Relaxed structures from a DFT study of randomly placed N vacancies in ZrN (Fm-3m); 12.0 per 100 lattice sites, or 24% of the N sites

They can include metastable forms, forms that only their symmetry keeps from distorting, and reference structures, such as a clean host or a free molecule. Many lattices were held, and may come from another functional. Learned potentials proposed many of the starting structures, and made any amorphous part.

A periodic cell (79 N and 104 Zr atoms), relaxed in PBEsol with the lattice free:
183
Lattice="6.8376 -9.1046 6.843 -11.391 -6.8329 -0.0108 4.5508 -6.8416 -11.4149" pbc="T T T"
Zr -2.318 -11.355 -9.177
Zr 2.3 -11.4 -9.151
Zr 4.555 -9.103 -9.154
N -4.559 -15.956 -9.143
Zr -4.606 -13.691 -9.081
Zr 0.036 -13.717 -9.079
N -4.561 -11.401 -9.128
N -2.281 -9.114 -9.133
N 2.273 -9.138 -9.128
Zr 0.006 -9.049 -9.092
Zr 2.254 -6.925 -9.087
N 4.547 -6.831 -9.116
Zr -2.258 -18.246 -6.875
N 0.002 -18.239 -6.862
Zr -4.622 -15.924 -6.857
Zr 0.032 -15.94 -6.89
N 2.286 -15.948 -6.856
N -4.555 -13.667 -6.852
Zr 2.227 -13.679 -6.865
N 4.552 -13.679 -6.852
N -6.836 -11.392 -6.872
Zr -4.569 -11.41 -6.866
N -2.285 -11.396 -6.864
N 2.282 -11.405 -6.857
N 6.822 -11.404 -6.858
Zr -2.279 -9.136 -6.928
N -0.001 -9.121 -6.872
Zr 2.281 -9.132 -6.914
Zr 4.536 -6.839 -6.895
N -0.006 -13.666 -6.84
Zr 6.859 -13.684 -6.827
Zr -2.254 -13.63 -6.801
Zr -0.002 -11.403 -6.781
Zr 4.543 -11.39 -6.836
N -4.548 -9.115 -6.84
N 4.54 -9.122 -6.844
Zr 0.002 -6.815 -6.841
N 2.275 -6.844 -6.844
Zr 2.286 -4.594 -6.797
Zr -6.843 -11.318 -4.654
Zr 0.042 -4.566 -4.662
N 0.005 -20.5 -4.583
Zr 2.272 -20.443 -4.572
Zr -0.024 -18.26 -4.617
Zr 4.493 -18.252 -4.573
N -2.282 -18.214 -4.607
N 2.267 -18.214 -4.59
N -4.557 -15.938 -4.582
Zr 2.332 -15.945 -4.555
N 4.563 -15.945 -4.591
Zr 6.789 -15.865 -4.577
Zr 11.357 -15.932 -4.56
Zr -4.487 -13.674 -4.572
N -2.284 -13.659 -4.566
N 2.281 -13.674 -4.583
N 6.825 -13.655 -4.568
Zr -0.014 -13.648 -4.614
Zr 4.562 -13.65 -4.574
Zr 9.112 -13.579 -4.621
Zr 2.251 -11.454 -4.552
N -4.562 -11.391 -4.582
Zr -2.274 -11.444 -4.56
N -0.009 -11.386 -4.576
N 4.559 -11.399 -4.594
Zr 6.87 -11.382 -4.633
Zr 4.629 -9.185 -4.564
N -6.826 -9.109 -4.585
Zr -4.624 -9.119 -4.563
Zr -0.009 -9.109 -4.645
N -4.554 -6.827 -4.588
N -0.001 -6.824 -4.588
N 2.276 -4.564 -4.574
Zr -2.318 -15.97 -4.518
Zr -2.247 -6.842 -4.543
Zr 2.211 -6.771 -4.522
Zr 4.49 -11.375 -2.369
Zr -4.525 -6.833 -2.375
Zr 0.03 -20.565 -2.311
Zr -2.245 -18.175 -2.342
Zr 2.331 -18.225 -2.304
Zr -4.624 -15.917 -2.283
N 2.271 -15.944 -2.288
Zr 4.554 -15.948 -2.292
N 6.83 -15.936 -2.297
N -4.559 -13.655 -2.3
Zr 2.324 -13.659 -2.279
N 4.552 -13.682 -2.292
Zr 6.802 -13.713 -2.293
Zr -2.309 -13.614 -2.277
Zr -4.507 -11.383 -2.303
N -2.301 -11.38 -2.29
N 2.266 -11.382 -2.296
Zr 0.001 -11.34 -2.304
N -9.108 -9.11 -2.277
N -4.559 -9.12 -2.294
N 4.555 -9.11 -2.287
Zr -6.827 -9.021 -2.251
Zr -0.016 -6.854 -2.307
N -6.847 -6.815 -2.298
N -2.27 -6.821 -2.294
N 2.28 -6.836 -2.287
Zr 2.27 -4.554 -2.289
Zr 0.019 -15.985 -2.223
Zr -2.35 -9.091 -2.223
Zr 2.347 -9.111 -2.221
Zr 4.551 -6.9 -2.243
Zr -2.365 -4.544 -2.222
Zr -0.017 -2.21 -2.198
Zr 4.56 -13.676 -0.071
Zr 2.197 -11.401 -0.081
Zr -4.577 -9.148 -0.074
Zr 2.262 -6.833 -0.056
Zr 0.047 -18.215 0.005
N -4.552 -15.948 -0.02
Zr -2.276 -15.908 0.041
N 0.003 -15.928 0
Zr 2.261 -15.914 -0.02
N 4.553 -15.932 -0.014
Zr -4.553 -13.686 -0.043
N -2.288 -13.662 0.005
Zr 0.003 -13.658 0.037
N 2.286 -13.657 -0.008
N 6.846 -13.655 -0.031
N -4.547 -11.401 -0.018
Zr -2.27 -11.375 -0.025
N -0.02 -11.393 -0.013
Zr 6.867 -11.387 -0.043
Zr -9.101 -9.167 -0.029
N -6.844 -9.106 -0.028
N -2.294 -9.115 0
N 2.289 -9.108 0.006
Zr 4.57 -9.089 0.004
Zr -6.796 -6.826 -0.031
Zr -2.2 -6.84 -0.028
N 0.009 -6.837 0.007
N 4.547 -6.844 0.004
N -6.85 -4.57 -0.021
Zr -4.577 -4.595 -0.04
N -2.287 -4.584 0.004
N 2.286 -4.566 0.009
Zr -2.24 -2.369 -0.007
N 0.001 -2.28 0.021
Zr -6.821 -11.361 0.06
Zr 0.013 -9.12 0.073
Zr -0.003 -4.565 0.052
Zr -0.011 -15.951 2.241
Zr -4.549 -15.915 2.238
Zr 2.24 -13.68 2.249
Zr -6.867 -9.122 2.186
N -2.277 -15.932 2.274
N -4.549 -13.663 2.278
Zr -2.273 -13.659 2.271
N 0.004 -13.668 2.279
N -6.843 -11.389 2.266
Zr -4.569 -11.425 2.267
N -2.291 -11.387 2.278
Zr -0.072 -11.374 2.277
Zr 4.605 -11.367 2.328
Zr -2.218 -9.105 2.256
N 0.003 -9.107 2.287
Zr 2.291 -9.079 2.268
N 4.561 -9.098 2.279
N -2.273 -6.836 2.276
Zr -0.013 -6.849 2.282
N 2.274 -6.833 2.28
Zr 4.552 -6.841 2.278
N -0.003 -4.568 2.286
Zr 2.302 -4.524 2.284
Zr -2.233 -18.233 2.364
Zr -2.305 -15.955 4.481
N -2.271 -13.656 4.543
N 2.269 -13.668 4.546
Zr 4.551 -9.163 4.492
N -4.556 -15.921 4.558
Zr -4.569 -13.675 4.595
Zr 0.031 -13.663 4.59
Zr -2.306 -11.369 4.56
N -0.006 -11.392 4.563
Zr 2.307 -11.377 4.564
N 4.57 -11.4 4.57
Zr 0.021 -9.13 4.552
N 2.273 -9.099 4.558
N 4.561 -6.818 4.552

A periodic cell (79 N and 104 Zr atoms), relaxed in PBEsol with the lattice free:
183
Lattice="-11.4019 -0.0015 -6.8243 -4.5616 9.1241 9.1023 4.5678 9.1337 -9.1088" pbc="T T T"
N -6.833 9.134 -13.667
Zr -4.598 9.087 -13.652
N -6.856 6.839 -11.379
Zr -4.55 6.783 -11.378
N -9.104 9.128 -11.379
Zr -6.881 9.135 -11.395
Zr -2.237 9.087 -11.372
N 0.008 9.125 -11.382
N -6.83 11.413 -11.377
Zr -4.551 11.45 -11.338
Zr -2.279 6.853 -9.168
Zr -0.008 9.162 -9.17
Zr -9.182 4.57 -9.106
N -9.109 6.836 -9.108
Zr -6.833 6.923 -9.123
N -4.566 6.866 -9.125
Zr -9.072 9.138 -9.102
N -6.843 9.136 -9.104
N -2.267 9.114 -9.121
N 2.295 9.133 -9.114
N -9.102 11.42 -9.094
Zr -6.827 11.407 -9.134
N -4.56 11.408 -9.109
Zr -2.255 11.37 -9.069
N -6.838 13.677 -9.113
Zr -4.526 9.133 -9.033
Zr -9.117 13.694 -9.048
Zr -9.091 2.339 -6.883
Zr -2.348 4.503 -6.851
Zr -2.321 9.12 -6.862
N -6.835 2.282 -6.84
Zr -6.832 4.544 -6.78
N -9.123 4.572 -6.83
N -4.57 4.571 -6.831
N -11.391 6.842 -6.813
N -6.842 6.839 -6.837
Zr -4.614 6.84 -6.841
Zr -9.14 6.86 -6.825
Zr 0.047 6.851 -6.819
N 2.299 6.853 -6.827
N -9.109 9.131 -6.817
Zr -6.815 9.128 -6.826
N -4.553 9.129 -6.82
Zr 2.362 9.127 -6.846
N -11.387 11.399 -6.831
Zr -9.155 11.394 -6.829
N -6.843 11.412 -6.828
Zr -4.592 11.421 -6.836
N 2.295 11.415 -6.839
Zr 0.024 11.45 -6.819
N -9.11 13.695 -6.826
Zr -6.808 13.701 -6.836
N -4.571 13.695 -6.819
Zr -2.353 13.744 -6.771
Zr -9.044 15.922 -6.83
N -6.819 15.976 -6.818
Zr -6.825 2.297 -4.605
N -4.564 2.298 -4.564
N -2.275 4.547 -4.563
N -11.392 4.55 -4.561
N -6.823 4.555 -4.581
Zr -4.536 4.594 -4.55
N 2.276 4.57 -4.556
Zr -11.341 6.798 -4.565
N -4.544 6.85 -4.56
Zr -2.243 6.812 -4.586
N 0.013 6.845 -4.563
N -9.114 6.855 -4.552
Zr -6.837 6.866 -4.602
Zr 2.243 6.857 -4.567
Zr -9.069 9.106 -4.575
N -6.84 9.146 -4.555
Zr -0.006 9.128 -4.554
Zr 2.231 11.346 -4.563
N -9.104 11.413 -4.555
N -4.552 11.399 -4.552
Zr -2.243 11.443 -4.563
N 0.002 11.406 -4.558
Zr -4.528 13.594 -4.552
Zr -9.128 13.699 -4.561
N -6.836 13.686 -4.551
Zr -6.919 15.933 -4.56
N -9.126 15.963 -4.554
Zr -11.453 2.276 -4.544
Zr -0.027 4.6 -4.51
Zr -9.118 4.651 -4.536
Zr -4.611 9.117 -4.549
Zr -6.847 11.393 -4.529
Zr -11.384 11.452 -4.54
N -11.406 13.693 -4.546
N -2.297 13.702 -4.528
Zr -0.069 13.672 -4.499
Zr -11.374 15.998 -4.496
Zr -4.525 2.286 -2.268
N -2.273 2.278 -2.284
Zr 0.03 2.276 -2.27
Zr -11.329 4.494 -2.286
N -9.112 4.537 -2.27
Zr -6.836 4.549 -2.342
Zr -2.289 4.512 -2.273
N -4.558 4.553 -2.295
N 0.018 4.557 -2.282
Zr -9.087 6.786 -2.27
Zr -4.556 6.831 -2.263
Zr 0.04 6.807 -2.291
N -4.556 9.14 -2.292
Zr -6.781 9.19 -2.259
Zr -13.66 11.412 -2.28
N -11.404 11.411 -2.272
N -6.846 11.416 -2.272
Zr -4.62 11.418 -2.269
Zr -9.142 11.483 -2.315
Zr 0.052 11.472 -2.306
Zr -11.394 13.675 -2.307
N -9.118 13.702 -2.282
Zr -6.837 13.689 -2.255
N -4.559 13.702 -2.276
N 0.01 13.706 -2.269
Zr -2.278 13.776 -2.262
N -6.83 15.963 -2.285
N -2.265 15.99 -2.275
Zr 0.028 15.97 -2.336
Zr -2.329 9.116 -2.237
Zr -11.438 9.179 -2.236
Zr -4.566 15.981 -2.223
Zr -4.526 4.584 -0.061
Zr -13.678 9.105 -0.07
Zr -4.55 13.689 -0.053
Zr -0.045 0.081 0.002
N -4.563 2.297 0.012
Zr -2.319 2.294 0.022
N -0.009 2.291 -0.01
Zr -9.164 4.556 -0.013
N -2.278 4.559 0.009
Zr -0.007 4.573 0.014
N -13.681 6.841 -0.004
N -9.119 6.832 0.005
N -4.563 6.838 0.008
Zr -6.832 6.905 0.047
Zr -2.277 6.854 0.014
Zr -9.11 9.043 0.033
N -11.399 9.111 -0.011
N -6.84 9.142 0.004
Zr -4.538 9.092 -0.023
N -2.293 9.139 0.006
Zr -0.035 9.126 -0.023
Zr -11.459 11.33 0.001
N -13.688 11.407 -0.014
Zr -6.778 11.399 0.002
N -4.55 11.404 0
Zr -0.028 13.617 -0.017
N -6.813 13.688 0.01
N -2.291 13.693 -0.009
Zr -9.042 13.769 0.013
N -4.565 15.981 0.013
Zr -2.364 15.969 0.023
Zr -11.412 6.843 0.065
Zr -2.252 11.415 0.06
Zr -9.127 6.827 2.219
Zr -11.338 9.132 2.224
Zr -2.207 4.528 2.252
N -6.858 6.86 2.275
Zr -4.626 6.867 2.267
N -9.116 9.118 2.282
Zr -6.865 9.127 2.264
N -4.559 9.133 2.274
Zr -2.306 9.179 2.279
Zr -4.561 11.344 2.261
Zr -9.144 11.424 2.321
N -6.842 11.397 2.28
N -2.293 11.418 2.284
Zr -2.213 13.702 2.256
Zr -6.767 6.83 4.537
N -2.284 9.13 4.549
Zr -6.848 11.42 4.528
N -4.56 11.422 4.544
N -4.563 6.836 4.556
Zr -2.337 6.878 4.556
N -6.825 9.135 4.554
Zr -4.55 9.124 4.566
Zr -9.071 9.195 4.566
Zr -6.85 9.108 6.836
N -4.574 9.122 6.844

A periodic cell (79 N and 104 Zr atoms), relaxed in PBEsol with the lattice free:
183
Lattice="-0.0012 -9.1328 9.125 -4.5612 9.1337 9.1264 -13.6834 -2.2843 -2.2805" pbc="T T T"
Zr -6.819 -2.207 -0.071
N -13.672 -2.299 0.014
Zr -11.41 -2.27 -0.01
N -9.121 -2.288 -0.002
Zr -9.113 -0.074 0.009
N -11.42 -0.004 -0.002
Zr -4.572 -0.026 0.025
N -2.288 -0.02 0.003
Zr -13.712 0.027 0.051
Zr -6.921 0.072 2.232
N -13.685 -4.56 2.286
Zr -11.39 -4.51 2.284
N -9.107 -4.549 2.281
Zr -13.697 -2.291 2.269
N -11.403 -2.282 2.288
Zr -9.152 -2.296 2.285
Zr -4.547 -2.345 2.308
N -2.269 -2.295 2.295
N -13.669 -0.017 2.286
Zr -11.375 0.007 2.256
N -9.139 0.001 2.28
Zr -2.207 0.027 2.258
N -11.415 2.271 2.277
N -2.277 2.271 2.277
Zr -9.117 2.287 2.35
Zr -11.398 2.274 4.548
Zr -6.824 2.258 4.485
Zr -11.404 -6.872 4.634
N -9.135 -6.853 4.566
N -13.689 -6.844 4.568
Zr -13.685 -4.596 4.582
N -11.405 -4.565 4.572
Zr -9.168 -4.574 4.552
Zr -4.527 -4.558 4.568
N -2.288 -4.572 4.579
Zr -0.055 -4.546 4.574
N -13.678 -2.278 4.566
Zr -11.372 -2.278 4.579
N -9.109 -2.287 4.555
Zr -6.837 -2.254 4.594
N -4.565 -2.272 4.556
Zr -2.298 -2.256 4.569
N -15.951 -0.001 4.566
Zr -13.717 0.032 4.569
N -11.406 -0.002 4.554
Zr -9.149 0.002 4.568
Zr -4.527 0.003 4.622
N -2.279 -0.003 4.568
Zr -2.298 2.213 4.558
Zr -15.984 2.258 4.599
N -13.685 2.273 4.553
N -9.112 2.281 4.553
N -4.568 2.272 4.566
Zr -13.725 4.468 4.57
N -15.971 4.567 4.578
Zr -9.161 4.568 4.568
Zr -4.563 4.571 4.568
Zr -11.32 -9.143 6.845
N -9.123 -9.129 6.833
N -11.39 -6.847 6.841
Zr -9.099 -6.831 6.762
N -6.851 -6.847 6.845
Zr -4.57 -6.792 6.818
N -13.667 -4.551 6.848
Zr -11.405 -4.559 6.797
N -9.129 -4.556 6.845
Zr -2.283 -4.597 6.829
N -15.959 -2.279 6.847
Zr -13.681 -2.319 6.807
N -11.395 -2.286 6.848
Zr -9.099 -2.28 6.815
N -6.843 -2.287 6.849
Zr -4.581 -2.287 6.756
N -2.265 -2.287 6.846
N -13.664 -0.007 6.833
N -9.125 0.003 6.828
N -4.56 0.007 6.847
N -11.403 2.285 6.836
Zr -9.172 2.3 6.764
Zr -4.488 2.317 6.768
Zr -15.929 4.643 6.835
N -13.666 4.574 6.838
Zr -11.407 4.577 6.795
N -9.124 4.56 6.849
N -4.572 4.56 6.847
Zr -9.128 6.783 6.824
Zr -4.55 6.807 6.817
Zr -6.901 -9.133 6.887
Zr -13.625 -6.775 6.857
N -2.273 -6.85 6.854
Zr -6.838 -4.586 6.914
N -4.557 -4.56 6.853
Zr -15.886 -0.068 6.863
Zr -11.401 -0.008 6.858
Zr -6.823 -0.025 6.938
Zr -2.315 0.009 6.873
Zr -13.61 2.31 6.862
Zr -6.837 4.6 6.924
Zr -13.665 6.829 6.907
N -6.836 6.85 6.86
Zr -9.104 -0.046 9.04
N -6.853 -9.125 9.116
N -13.697 -6.871 9.12
Zr -11.464 -6.918 9.11
Zr -6.755 -6.887 9.12
Zr -2.372 -6.944 9.117
N -4.57 -6.843 9.12
Zr -13.716 -4.663 9.123
N -6.847 -4.569 9.119
Zr -4.605 -4.597 9.128
Zr -9.07 -4.515 9.121
N -9.128 -2.29 9.118
Zr -6.914 -2.256 9.142
Zr -16.039 -2.204 9.109
Zr -11.353 -2.195 9.139
Zr -2.215 -2.207 9.077
N -15.967 0.016 9.132
N -11.4 0.003 9.116
N -6.845 0.009 9.132
Zr -4.575 0.009 9.125
Zr -13.717 0.095 9.066
Zr -11.453 2.2 9.144
Zr -15.963 2.262 9.133
N -13.684 2.296 9.133
Zr -18.218 4.535 9.132
N -15.979 4.566 9.125
Zr -13.762 4.56 9.129
Zr -9.074 4.628 9.119
N -6.848 4.58 9.13
Zr -4.635 4.623 9.119
N -9.113 6.845 9.131
N -4.573 6.841 9.128
Zr -6.882 6.876 9.129
Zr -4.56 9.056 9.14
Zr -6.863 2.261 9.222
Zr -6.837 -4.561 11.34
Zr -2.289 -4.645 11.341
Zr -6.776 0.024 11.333
Zr -13.646 -6.829 11.372
N -6.86 -6.835 11.379
Zr -4.569 -6.762 11.443
N -13.686 -4.58 11.405
Zr -11.429 -4.552 11.434
N -9.136 -4.566 11.391
N -4.547 -4.552 11.398
Zr -13.674 -2.364 11.385
N -15.953 -2.286 11.408
N -11.409 -2.287 11.4
Zr -9.118 -2.342 11.438
N -6.849 -2.276 11.414
Zr -15.997 -0.078 11.405
Zr -11.405 -0.029 11.351
N -4.558 -0.01 11.417
N -11.387 2.265 11.398
N -6.843 2.28 11.439
Zr -13.587 2.362 11.427
Zr -11.395 4.509 11.398
Zr -6.848 4.532 11.373
N -9.126 4.565 11.404
N -4.562 4.572 11.413
Zr -15.939 -4.484 11.47
Zr -4.623 -2.322 11.492
Zr -4.537 2.312 11.477
Zr -9.159 2.353 11.498
N -11.386 -4.55 13.68
Zr -16.034 -2.267 13.701
Zr -11.347 -2.304 13.667
N -9.118 -2.284 13.695
N -4.567 -2.282 13.699
Zr -6.866 -2.246 13.688
N -15.982 0.007 13.697
Zr -9.119 -0.007 13.697
Zr -4.49 -0.013 13.688
Zr -13.755 0.059 13.71
Zr -11.388 2.235 13.684
N -9.11 2.274 13.7
Zr -6.866 2.318 13.7
N -4.558 2.278 13.7
N -11.415 -2.281 15.949
Zr -4.576 2.312 15.919
N -15.966 -2.279 15.968
Zr -6.776 0.021 16.038
N -4.557 -0.011 15.976
